Relaxed structures from a DFT study of these cases:
- an O vacancy with added NH near the interface of amorphous Al2O3 on amorphous InGaZnO4
- an O vacancy near the interface of amorphous Al2O3 on amorphous InGaZnO4

They can include metastable forms and reference structures, such as a clean host or a free molecule. Learned potentials proposed many of the starting structures, and made any amorphous part.

A periodic cell (Al52Ga20HIn20NO157Zn20, charge +4), relaxed in r2SCAN:
271
Lattice="11 0 0 0 11 0 0 0 25.6374" pbc="T T T"
O 0.269 9.862 0.197
Ga 8.327 3.662 0.272
O 7.47 9.457 0.267
In 2.516 3.849 0.454
Zn 6.89 0.266 0.685
Zn 3.514 0.565 0.681
O 5.689 7.119 0.73
In 9.361 9.06 0.917
Ga 5.758 5.216 1.048
In 3.546 7.39 1.044
O 8.967 5.264 1.053
O 1.385 7.665 1.148
O 5.839 3.166 1.225
In 10.934 6.1 1.152
O 3.861 5.226 1.44
Zn 10.977 2.856 1.547
O 0.401 0.926 1.647
O 9.074 2.588 1.623
O 3.308 9.832 1.614
O 2.969 2.159 1.735
Zn 1.427 9.59 1.78
O 0.939 4.395 2.2
O 5.83 0.383 2.472
O 9.552 7.592 2.475
O 8.765 10.512 2.451
Ga 5.713 2.233 2.752
Zn 8.422 5.831 2.845
Ga 10.344 0.265 2.944
O 6.358 5.411 2.897
O 4.155 7.514 3.09
Zn 4.246 4.787 3.348
In 4.273 9.725 3.395
Ga 2.767 2.162 3.536
Zn 9.048 2.864 3.514
O 0.436 9.771 3.513
O 0.833 6.721 3.696
O 7.257 2.216 3.9
O 4.463 2.908 3.938
Ga 10.616 8.064 3.913
O 9.699 4.617 3.974
Ga 0.856 4.857 4.022
In 7.281 10.77 3.975
Zn 2.623 7.146 4.218
In 6.01 7.082 4.185
O 6.013 9.159 4.32
O 3.174 0.49 4.401
O 10.141 1.362 4.382
O 1.51 2.997 4.62
O 2.879 5.253 4.649
H 6.906 2.158 4.813
O 7.985 6.772 4.92
O 2.897 8.904 5.02
Zn 1.592 10.316 5.044
O 8.402 10.143 5.629
O 6.155 0.778 5.682
O 10.529 8.259 5.741
Ga 4.349 0.9 5.846
O 0.455 5.039 5.947
In 9.008 5.079 5.877
Zn 0.082 2.99 6.011
O 5.031 6.835 6.056
O 6.222 3.928 6.231
In 9.716 0.567 6.294
In 2.609 4.108 6.408
O 9.274 2.706 6.543
In 8.537 8.182 6.471
O 3.512 2.171 6.816
N 7.274 4.069 6.82
Zn 0.309 6.76 6.802
In 3.888 8.38 6.772
O 0.799 10.909 6.767
O 4.321 10.446 7.115
O 9.359 6.411 7.493
O 1.778 7.829 7.542
In 6.631 10.783 7.509
Zn 5.324 5.818 7.586
O 1.099 3.07 7.675
O 7.085 8.75 7.81
Zn 1.857 1.323 7.893
O 4.002 4.489 7.914
Ga 0.853 9.42 7.939
O 8.596 0.496 8.08
In 8.079 2.581 8.404
O 6.075 1.875 8.51
Ga 4.405 2.727 8.531
O 10.234 9.172 8.754
O 4.322 8.367 8.856
Ga 4.021 10.322 9.027
Zn 8.476 5.728 9.147
O 3.379 1.166 9.236
O 6.258 6.001 9.257
O 2.114 9.838 9.285
O 9.232 3.983 9.395
Zn 2.448 7.701 9.519
O 0.262 1.172 9.593
O 5.818 10.426 9.63
In 0.203 3.329 9.712
In 6.428 8.255 9.738
In 9.582 10.998 9.953
O 1.955 4.163 10.242
Ga 10.172 8.017 10.277
O 4.672 3.46 10.352
O 0.727 7.074 10.4
O 8.455 7.243 10.35
Zn 1.879 0.325 10.489
Zn 6.164 1.225 10.465
O 8.144 1.488 10.473
Ga 4.995 5.282 10.511
O 3.519 6.526 10.676
Ga 3.067 3.092 11.336
O 9.946 9.506 11.388
O 2.248 1.537 11.841
In 1.684 5.7 11.751
O 3.39 9.447 11.85
O 10.812 3.563 11.923
O 5.964 8.628 11.903
In 8.954 2.628 11.986
Ga 4.367 7.626 11.998
O 5.652 6.039 12.083
Zn 7.758 6.347 12.123
O 5.298 1.276 12.168
O 8.146 4.527 12.424
Zn 4.979 10.411 12.493
O 3.071 4.358 12.632
O 10.15 1.031 12.878
Ga 0.972 1.297 13.162
O 8.368 7.869 13.232
Ga 9.882 9.057 13.194
Ga 2.285 9.11 13.336
O 3.269 7.298 13.408
O 0.578 8.243 13.42
O 0.521 5.604 13.507
Zn 4.533 5.038 13.561
Ga 5.938 2.047 13.691
Al 10.936 3.981 13.692
O 7.814 2.166 13.791
Ga 6.773 8.519 13.845
O 1.549 10.755 13.926
O 5.944 3.838 14.017
Al 7.766 4.122 14.115
O 6.248 10.26 14.07
O 1.023 2.73 14.264
Al 0.601 6.926 14.646
O 9.542 9.927 14.732
O 9.499 3.882 14.768
In 9.315 1.015 14.909
O 7.479 5.652 15.033
O 3.171 9.231 15.037
O 5.759 7.675 15.206
Al 3.675 7.524 15.333
O 5.307 1.484 15.357
O 4.198 5.75 15.392
O 2.001 6.743 15.636
O 10.226 7.215 15.669
Al 2.029 10.444 15.682
Al 6.159 10.969 15.702
O 3.097 3.447 15.817
Al 5.879 5.758 15.915
Al 1.416 2.578 16.063
Al 2.49 5.075 16.125
Al 8.643 6.513 16.11
Al 9.897 8.96 16.237
O 7.8 0.293 16.25
O 2.271 1.051 16.252
O 10.578 1.908 16.368
Al 4.612 2.805 16.418
O 0.72 4.297 16.379
O 8.207 8.271 16.365
O 0.571 9.635 16.36
Al 9.902 3.609 16.648
O 5.792 4.129 16.779
O 5.533 9.776 16.813
Al 6.56 8.287 16.973
O 8.106 2.762 17.179
O 8.914 5.114 17.183
O 3.943 7.701 17.282
O 6.672 6.469 17.383
Al 7.322 4.239 17.649
O 2.77 10.205 17.638
Al 7.908 1.14 17.8
O 4.32 1.959 17.918
O 2.614 5.25 17.878
Al 4.211 9.329 17.878
Al 2.661 1.085 18.126
O 1.547 2.547 18.086
Al 1.042 9.592 18.072
Al 2.774 6.9 18.377
O 10.164 9.077 18.415
O 10.294 3.478 18.509
Al 1.154 4.325 18.498
O 1.4 7.965 18.584
O 6.491 0.548 18.67
O 9.357 0.788 18.732
Al 10.914 1.793 18.721
O 6.78 8.54 18.746
O 0.886 0.182 18.844
O 0.115 5.746 18.83
Al 9.473 5.031 19.21
Al 7.22 6.803 19.161
Al 10.71 7.419 19.245
O 7.47 4.729 19.333
O 8.957 6.831 19.313
Al 5.119 1.529 19.475
Al 9.488 10.262 19.617
O 4.57 9.352 19.651
Al 6.4 9.993 19.821
O 3.367 0.885 19.869
O 3.488 6.757 19.974
O 1.869 4.255 20.291
O 5.978 6.404 20.372
O 0.449 1.876 20.491
O 5.971 2.817 20.463
O 8.019 10.189 20.528
Al 0.984 0.158 20.727
Al 6.155 4.632 20.787
Al 4.864 7.771 20.765
O 5.585 0.364 20.906
O 9.773 4.697 20.935
O 2.105 9.744 20.855
Al 2.95 5.458 21.038
O 0.119 7.451 20.976
O 10.473 10.277 21.044
Al 3.778 10.486 20.951
Al 1.324 3.015 21.434
O 6.207 8.798 21.498
O 4.381 4.585 21.665
Al 1.686 8.138 21.749
Al 6.579 1.677 21.813
Al 0.072 5.756 21.793
O 3.628 8.212 22.031
O 8.251 2.319 22.229
O 1.836 6.262 22.152
Al 7.612 9.618 22.15
O 7.192 4.836 22.308
Al 8.871 4.153 22.368
O 2.693 2.435 22.488
O 0.991 0.402 22.554
O 0.463 3.971 22.613
Al 10.616 10.17 22.841
O 3.884 10.92 22.769
Al 4.135 3.359 22.922
O 9.065 9.034 23.005
O 7.026 0.103 23.067
O 9.808 5.883 23.103
O 5.602 2.384 23.154
Al 2.47 0.83 23.288
O 0.775 8.796 23.259
Al 4.14 7.878 23.645
Al 6.592 5.718 23.719
O 5.043 6.421 23.731
Al 9.275 7.404 23.746
Al 8.643 1.621 23.828
Al 5.356 10.802 23.759
O 9.977 0.478 24.177
O 9.311 3.485 24.193
O 7.589 7.118 24.246
Al 0.083 3.942 24.287
O 5.327 9.098 24.289
O 4.048 3.452 24.714
O 2.821 7.978 24.788
O 2.155 0.52 24.959
Al 5.708 2.615 25.037
Al 1.035 8.331 24.979
O 6.689 4.538 25.104
O 7.498 1.923 25.193
O 0.997 5.124 25.225
O 10.272 7.603 25.216
Al 6.509 8.159 25.213
O 5.184 0.785 25.27
O 0.607 2.569 25.296
Al 0.428 0.71 25.416

A periodic cell (Al52Ga20HIn20NO157Zn20, charge +4), relaxed in r2SCAN:
271
Lattice="11 0 0 0 11 0 0 0 25.6374" pbc="T T T"
O 7.52 9.469 0.236
O 0.267 9.882 0.247
Ga 8.296 3.668 0.286
In 2.522 3.873 0.443
Zn 6.905 0.244 0.653
Zn 3.534 0.498 0.655
O 5.715 7.174 0.717
Ga 5.778 5.286 0.992
In 9.374 9.059 0.974
O 8.964 5.235 1.124
In 10.934 6.098 1.115
In 3.581 7.475 1.059
O 1.393 7.668 1.146
O 5.867 3.206 1.156
O 3.884 5.267 1.383
O 9.024 2.565 1.644
Zn 10.917 2.869 1.571
O 0.418 0.956 1.731
O 3.119 2.165 1.663
O 3.342 9.805 1.658
Zn 1.454 9.584 1.813
O 0.947 4.396 2.11
O 5.872 0.32 2.447
O 9.546 7.548 2.485
O 8.773 10.528 2.495
Ga 5.819 2.168 2.59
O 6.327 5.422 2.884
Zn 8.438 5.79 2.931
Ga 10.354 0.259 3.018
O 4.221 7.551 3.101
Zn 4.347 4.779 3.251
Ga 2.813 1.985 3.429
Zn 8.86 2.821 3.532
O 0.384 9.697 3.49
In 4.251 9.776 3.527
O 0.855 6.633 3.678
O 4.56 2.806 3.888
Ga 10.632 7.978 3.908
O 7.101 2.214 3.952
O 9.796 4.46 4.022
Ga 0.895 4.775 3.957
In 7.33 10.805 4.058
Zn 2.664 7.083 4.153
In 6.04 7.104 4.232
O 2.987 0.399 4.322
O 1.582 2.978 4.372
O 6.026 9.195 4.434
O 10.05 1.295 4.522
O 2.961 5.185 4.518
O 8.026 6.596 4.941
O 2.865 8.784 5.044
Zn 1.565 10.188 5.001
Ga 5.607 2.246 5.402
O 8.491 9.953 5.641
Zn 0.301 2.443 5.667
O 10.563 8.065 5.729
O 6.486 0.751 5.883
O 6.685 3.881 5.913
O 0.61 4.944 6.03
In 9.327 4.999 5.957
O 4.997 6.782 6.065
In 2.722 4.083 6.263
In 9.721 0.345 6.508
In 8.596 8.018 6.494
O 4.221 2.426 6.614
N 7.606 3.856 6.743
O 0.786 10.735 6.695
Zn 0.463 6.709 6.835
In 3.826 8.322 6.826
Zn 2.903 0.936 6.972
O 9.822 2.556 6.961
O 1.604 2.502 7.177
O 4.184 10.38 7.18
In 6.523 10.452 7.423
Zn 5.303 5.854 7.645
O 9.47 6.323 7.58
O 1.798 7.822 7.654
O 7.062 8.497 7.803
O 3.846 4.622 7.939
Ga 0.88 9.443 8.026
O 8.398 0.344 8.16
In 8.19 2.423 8.454
Ga 4.233 2.873 8.577
In 0.272 3.104 8.771
O 10.217 9.176 8.765
O 4.365 8.311 8.923
O 3.434 1.2 9.023
O 6.117 2.505 8.966
Ga 4.006 10.247 9.093
Zn 8.554 5.612 9.218
O 6.2 5.877 9.313
O 0.039 1.127 9.413
O 9.334 3.877 9.432
O 2.126 9.84 9.368
O 5.849 10.461 9.531
Zn 2.361 7.66 9.622
H 6.11 3.135 9.711
In 6.404 8.134 9.779
O 1.621 4.005 10.011
Zn 1.779 0.629 10.076
In 9.509 10.972 10.113
Ga 10.068 7.992 10.242
O 8.382 7.167 10.34
O 4.399 3.554 10.402
O 0.572 6.996 10.382
O 8.135 1.516 10.532
Ga 4.828 5.338 10.547
Zn 6.268 1.001 10.638
O 3.407 6.533 10.722
Ga 2.769 3.159 11.271
O 9.814 9.414 11.415
O 2.18 1.497 11.69
In 1.067 5.405 11.67
In 9.137 2.792 11.874
O 5.95 8.594 11.897
O 3.396 9.399 11.859
Ga 4.292 7.611 12.022
O 5.55 6.024 12.121
O 5.237 1.226 12.188
Zn 7.65 6.353 12.164
O 10.918 3.684 12.251
O 8.105 4.544 12.371
O 2.775 4.431 12.552
Zn 4.868 10.39 12.607
O 10.113 1.005 12.694
Ga 0.928 1.252 13.028
Ga 9.835 9.033 13.234
O 8.329 7.843 13.28
Ga 2.268 9.091 13.338
Zn 4.313 4.98 13.514
O 3.285 7.348 13.5
O 0.544 8.28 13.456
Ga 5.913 2.059 13.661
O 7.78 2.179 13.671
O 0.388 5.672 13.653
Ga 6.724 8.507 13.839
O 1.557 10.76 13.872
O 5.855 3.861 13.955
Al 0.031 4.01 14.1
Al 7.718 4.091 14.054
O 6.211 10.243 14.082
O 0.962 2.512 14.307
Al 0.582 7.004 14.719
O 9.515 9.992 14.728
In 9.296 1.099 14.827
O 9.388 3.744 14.832
O 7.472 5.632 14.999
O 3.158 9.268 15.069
O 5.727 7.65 15.214
O 5.289 1.492 15.335
Al 3.654 7.542 15.338
O 4.141 5.734 15.371
Al 1.987 10.473 15.626
O 1.979 6.791 15.709
O 10.196 7.284 15.736
Al 6.146 10.982 15.701
O 3.066 3.441 15.789
Al 5.845 5.74 15.835
O 0.648 4.288 16.012
Al 1.407 2.538 16.061
Al 2.443 5.076 16.082
Al 8.606 6.545 16.096
O 7.784 0.371 16.217
O 2.279 1.034 16.28
O 8.146 8.31 16.34
Al 9.845 9.025 16.259
O 0.547 9.675 16.343
Al 4.586 2.804 16.394
O 10.54 1.887 16.467
Al 9.796 3.576 16.673
O 5.764 4.128 16.734
O 5.515 9.783 16.805
Al 6.503 8.266 16.95
O 8.91 5.147 17.179
O 8.073 2.816 17.252
O 6.671 6.431 17.347
O 3.947 7.691 17.294
Al 7.273 4.321 17.628
O 2.762 10.21 17.693
Al 7.88 1.168 17.792
O 2.502 5.23 17.845
O 4.309 1.98 17.912
Al 4.197 9.329 17.875
O 1.539 2.6 18.036
Al 1.041 9.615 18.046
Al 2.655 1.092 18.125
Al 2.724 6.891 18.338
O 10.136 9.112 18.391
O 10.322 3.527 18.486
Al 10.883 1.795 18.627
O 1.367 7.982 18.564
O 6.468 0.548 18.655
O 9.318 0.817 18.739
Al 1.156 4.311 18.651
O 6.722 8.519 18.728
O 0.864 0.208 18.815
O 0.121 5.76 18.881
Al 9.452 5.064 19.189
Al 7.197 6.804 19.151
Al 10.692 7.451 19.23
O 7.451 4.774 19.325
O 8.943 6.862 19.288
Al 5.113 1.548 19.464
Al 9.471 10.29 19.605
O 4.548 9.367 19.655
Al 6.376 9.993 19.802
O 3.346 0.927 19.873
O 3.452 6.749 19.942
O 1.884 4.239 20.341
O 0.44 1.91 20.432
O 5.948 6.414 20.365
O 5.976 2.832 20.452
O 7.999 10.17 20.5
Al 0.965 0.194 20.695
Al 4.835 7.784 20.743
Al 6.149 4.646 20.782
O 5.571 0.381 20.892
O 9.749 4.728 20.916
O 2.087 9.774 20.853
Al 3.761 10.518 20.934
O 0.095 7.495 20.97
O 10.457 10.312 21.031
Al 2.944 5.481 21.056
Al 1.292 2.99 21.462
O 6.183 8.804 21.493
O 4.374 4.601 21.666
Al 1.668 8.171 21.748
Al 6.589 1.684 21.799
Al 0.034 5.786 21.777
O 3.598 8.193 22.022
O 1.791 6.274 22.138
Al 7.6 9.62 22.13
O 8.26 2.337 22.231
O 7.192 4.848 22.292
Al 8.879 4.172 22.365
O 0.971 0.459 22.524
O 2.675 2.451 22.511
O 0.389 3.948 22.605
Al 10.607 10.209 22.833
O 3.864 10.928 22.757
Al 4.129 3.367 22.911
O 7.02 0.113 23.032
O 9.064 9.063 22.985
O 5.596 2.384 23.132
O 9.785 5.914 23.085
Al 2.451 0.834 23.289
O 0.77 8.84 23.267
Al 4.139 7.9 23.639
Al 6.598 5.752 23.689
O 5.043 6.444 23.727
Al 9.28 7.441 23.737
Al 5.355 10.82 23.723
Al 8.663 1.652 23.833
O 9.986 0.496 24.19
O 9.303 3.501 24.217
O 7.591 7.152 24.214
Al 0.079 3.919 24.295
O 5.335 9.123 24.27
O 4.054 3.467 24.695
O 2.829 8.029 24.792
O 2.139 0.504 24.96
Al 5.698 2.613 25.002
Al 1.039 8.363 24.99
O 6.716 4.592 25.081
O 5.191 0.784 25.245
O 7.49 1.929 25.175
O 0.997 5.131 25.176
O 10.272 7.627 25.216
Al 6.529 8.195 25.188
O 0.595 2.562 25.328
Al 0.427 0.716 25.463

A periodic cell (Al52Ga20HIn20NO157Zn20, charge +4), relaxed in r2SCAN:
271
Lattice="11 0 0 0 11 0 0 0 25.6374" pbc="T T T"
O 7.571 9.467 0.246
O 0.275 9.91 0.243
Ga 8.287 3.73 0.26
In 2.581 3.948 0.483
Zn 6.93 0.232 0.703
Zn 3.545 0.538 0.671
O 5.702 7.163 0.662
Ga 5.686 5.275 1.08
O 8.969 5.296 1.082
In 10.95 6.139 1.134
In 3.562 7.501 1.088
O 1.384 7.715 1.147
In 9.412 9.089 1.062
O 5.854 3.236 1.181
O 3.836 5.374 1.349
O 3.09 2.207 1.642
O 9.09 2.745 1.646
Zn 0.011 2.887 1.634
O 3.342 9.812 1.594
O 0.391 0.969 1.738
Zn 1.465 9.646 1.843
O 0.898 4.491 2.19
O 5.829 0.311 2.38
O 9.631 7.517 2.542
O 8.776 10.628 2.458
Ga 5.783 2.139 2.587
O 6.395 5.553 2.898
Zn 8.452 5.79 2.93
Ga 10.355 0.31 3.091
O 4.299 7.7 3.089
Ga 2.835 2.033 3.432
Zn 8.836 2.881 3.546
O 0.376 9.729 3.492
In 4.268 9.899 3.481
O 1.072 6.739 3.775
O 7.12 2.148 3.875
O 4.585 2.72 3.912
Zn 4.965 4.71 3.958
Ga 1.328 4.883 3.965
Ga 10.726 7.983 3.968
In 7.37 10.936 4.132
O 2.907 0.378 4.165
O 9.292 4.573 4.288
Zn 2.91 7.118 4.305
In 6.058 7.363 4.252
O 1.628 3.013 4.367
O 10.083 1.487 4.487
O 6.016 9.41 4.467
O 3.193 5.183 4.566
Zn 1.584 10.212 5.01
O 7.898 6.939 5.085
O 2.939 8.858 5.1
Ga 5.706 2.399 5.509
O 8.776 10.07 5.468
Zn 0.079 2.953 5.649
O 6.127 4.25 5.668
O 10.628 8.127 5.783
O 0.82 4.881 5.893
O 6.589 0.879 5.955
In 8.245 5.056 5.989
O 4.943 6.873 6.018
In 2.745 3.967 6.331
In 9.763 0.546 6.493
O 4.132 2.296 6.591
In 8.663 8.284 6.627
Zn 0.346 6.547 6.669
O 0.811 10.732 6.719
In 3.834 8.333 6.928
Zn 2.716 0.879 7.093
O 1.476 2.461 7.146
O 9.724 2.61 7.07
Zn 5.386 5.435 7.203
O 4.117 10.389 7.337
O 9.493 6.299 7.387
O 1.74 7.687 7.579
In 6.322 10.804 7.673
O 6.999 8.785 7.792
N 7.547 4.474 7.945
Ga 0.78 9.286 7.881
O 3.889 4.473 8.032
O 8.412 0.377 8.147
Ga 4.36 2.661 8.539
O 6.046 1.861 8.639
In 8.094 2.493 8.555
H 6.906 5.03 8.579
O 10.078 9.024 8.597
In 0.289 2.949 8.79
Zn 8.988 5.469 9.049
O 3.281 1.132 9.131
O 5.803 6.056 9.107
O 4.174 8.289 9.058
Ga 3.849 10.19 9.259
O 1.917 9.705 9.352
O 10.936 1.046 9.544
Zn 2.207 7.577 9.549
In 6.297 8.092 9.631
O 9.534 3.763 9.705
O 5.677 10.366 9.808
In 9.323 10.889 9.99
O 1.666 3.833 10.057
Ga 9.965 7.904 10.13
Zn 1.621 0.443 10.152
Ga 4.587 5.241 10.233
O 8.322 6.991 10.168
O 0.421 6.834 10.289
O 4.51 3.381 10.352
Zn 6.073 1.25 10.53
O 8.043 1.497 10.574
O 3.139 6.38 10.738
Ga 2.892 2.941 11.204
O 9.746 9.345 11.297
In 1.202 5.313 11.584
O 2.174 1.352 11.71
In 9.155 2.761 11.794
O 3.412 9.351 11.779
O 5.425 5.881 11.881
Zn 7.536 6.277 11.932
Ga 4.228 7.501 11.909
O 5.926 8.424 11.911
O 5.214 1.204 12.215
O 10.885 3.71 12.302
O 8.154 4.545 12.383
Zn 5.037 10.298 12.369
O 2.864 4.214 12.523
O 10.137 1.038 12.756
Ga 0.957 1.204 13.061
Ga 9.815 8.905 13.1
O 8.317 7.717 13.186
Ga 2.322 9.106 13.292
Zn 4.388 4.918 13.384
O 0.578 8.258 13.359
O 3.308 7.336 13.464
Ga 5.95 2.029 13.644
O 0.641 5.607 13.614
O 7.817 2.187 13.71
Ga 6.717 8.416 13.756
O 5.905 3.846 13.928
O 1.547 10.71 13.914
O 6.27 10.173 14.026
Al 0.078 4.02 14.116
Al 7.771 4.075 14.056
O 1.025 2.52 14.291
Al 0.686 6.992 14.617
O 9.502 9.906 14.586
In 9.303 1.025 14.777
O 9.435 3.833 14.84
O 7.476 5.585 15.026
O 3.168 9.227 15.062
O 5.761 7.607 15.21
O 5.345 1.457 15.329
O 4.158 5.688 15.3
Al 3.693 7.509 15.295
O 10.241 7.226 15.576
Al 6.189 10.921 15.636
O 2.015 6.783 15.709
Al 1.996 10.414 15.654
O 3.094 3.402 15.811
Al 5.846 5.709 15.829
O 0.688 4.271 16.024
Al 8.682 6.478 16.018
Al 1.44 2.521 16.06
Al 2.483 5.054 16.052
Al 9.861 8.959 16.062
O 7.828 0.311 16.198
O 2.27 0.995 16.284
O 10.547 1.88 16.39
Al 4.617 2.752 16.387
O 8.22 8.222 16.355
O 0.502 9.646 16.356
Al 9.811 3.563 16.656
O 5.772 4.093 16.729
O 5.558 9.749 16.782
Al 6.547 8.221 16.929
O 8.096 2.809 17.229
O 8.949 5.152 17.196
O 3.985 7.661 17.272
O 6.65 6.386 17.374
Al 7.289 4.325 17.611
O 2.751 10.153 17.663
Al 7.912 1.148 17.759
O 2.517 5.215 17.829
Al 4.219 9.307 17.837
O 4.318 1.928 17.901
O 1.548 2.573 18.038
Al 2.659 1.051 18.123
Al 1.006 9.579 18.068
Al 2.759 6.877 18.31
O 10.34 3.507 18.478
O 10.197 9.085 18.532
O 6.505 0.539 18.642
Al 1.189 4.287 18.637
O 1.387 7.938 18.56
O 9.351 0.806 18.727
Al 10.912 1.784 18.669
O 6.775 8.505 18.713
O 0.897 0.199 18.826
O 0.139 5.728 18.944
Al 7.213 6.786 19.142
Al 9.452 5.024 19.215
Al 10.706 7.441 19.244
O 7.48 4.742 19.325
O 8.966 6.826 19.342
Al 5.133 1.527 19.451
O 4.571 9.35 19.627
Al 9.491 10.294 19.639
Al 6.403 9.98 19.781
O 3.353 0.903 19.869
O 3.488 6.733 19.921
O 1.911 4.222 20.332
O 5.981 2.817 20.45
O 5.969 6.399 20.359
O 0.459 1.909 20.452
O 8.011 10.18 20.513
Al 1 0.186 20.712
Al 4.858 7.774 20.735
Al 6.164 4.628 20.786
O 5.582 0.362 20.873
O 9.758 4.689 20.949
O 2.113 9.757 20.852
Al 3.795 10.51 20.933
Al 2.975 5.467 21.026
O 0.127 7.462 20.99
O 10.479 10.325 21.062
Al 1.328 2.985 21.48
O 6.204 8.792 21.468
O 4.388 4.592 21.659
Al 6.591 1.665 21.809
Al 0.045 5.738 21.828
Al 1.702 8.199 21.785
O 3.623 8.185 22.022
O 1.81 6.291 22.09
Al 7.604 9.621 22.141
O 8.26 2.327 22.235
O 7.188 4.85 22.302
Al 8.848 4.148 22.39
O 1.013 0.457 22.525
O 2.711 2.442 22.503
O 0.468 3.987 22.627
O 3.888 10.917 22.759
Al 4.153 3.366 22.925
Al 10.615 10.234 22.864
O 7.015 0.112 23.026
O 9.073 9.07 22.985
O 5.618 2.39 23.134
O 9.792 5.943 23.089
Al 2.484 0.836 23.306
O 0.776 8.847 23.27
Al 6.596 5.75 23.715
O 5.03 6.427 23.66
Al 4.157 7.911 23.658
Al 8.673 1.663 23.85
Al 9.28 7.462 23.767
Al 5.367 10.828 23.753
O 10.002 0.514 24.173
O 9.315 3.525 24.183
O 7.587 7.157 24.206
Al 0.102 3.92 24.32
O 5.372 9.119 24.263
O 4.07 3.478 24.692
O 2.827 8.035 24.775
O 2.147 0.525 24.966
Al 5.714 2.637 25.026
Al 1.048 8.397 25.018
O 6.699 4.596 25.094
O 5.209 0.807 25.245
O 7.519 1.951 25.201
O 1.002 5.139 25.203
O 10.268 7.659 25.237
Al 6.566 8.212 25.213
O 0.578 2.57 25.345
Al 0.439 0.738 25.493
